Relaxed crystal structures

SmHS2 (P21/m), relaxed in r2SCAN:
{"group": "P2_1/m", "cell": {"a": 5.471, "b": 4.289, "c": 7.345, "beta": 109.31}, "sites": [["Sm", "2e", 0.1689, 0.25, 0.3175], ["H", "2e", 0.5084, 0.25, 0.9258], ["S", "2e", 0.7219, 0.25, 0.427], ["S", "2e", 0.759, 0.25, 0.94]]}

SmHS (P63/mmc), relaxed in r2SCAN:
{"group": "P6_3/mmc", "cell": {"a": 3.867, "c": 7.53}, "sites": [["Sm", "2c", "1/3", "2/3", 0.25], ["H", "2d", "1/3", "2/3", 0.75], ["S", "2a", 0, 0, 0]]}

SmHS (P-6m2), relaxed in r2SCAN:
{"group": "P-6m2", "cell": {"a": 3.843, "c": 3.828}, "sites": [["Sm", "1d", "1/3", "2/3", 0.5], ["H", "1f", "2/3", "1/3", 0.5], ["S", "1a", 0, 0, 0]]}

K2Sm3H3S4 (P-3m1), relaxed in r2SCAN:
{"group": "P-3m1", "cell": {"a": 4.021, "c": 17.884}, "sites": [["Sm", "1a", 0, 0, 0], ["S", "2d", "1/3", "2/3", 0.0874], ["K", "2d", "2/3", "1/3", 0.2087], ["S", "2c", 0, 0, 0.3298], ["Sm", "2d", "1/3", "2/3", 0.4183], ["H", "2d", "2/3", "1/3", 0.4529], ["H", "1b", 0, 0, 0.5]]}

SmBeHS2 (P63mc), relaxed in r2SCAN:
{"group": "P6_3mc", "cell": {"a": 3.745, "c": 13.332}, "sites": [["Sm", "2a", 0, 0, 0], ["H", "2b", "2/3", "1/3", 0.0159], ["S", "2b", "1/3", "2/3", 0.1631], ["S", "2b", "1/3", "2/3", 0.8701], ["Be", "2b", "2/3", "1/3", 0.2204]]}
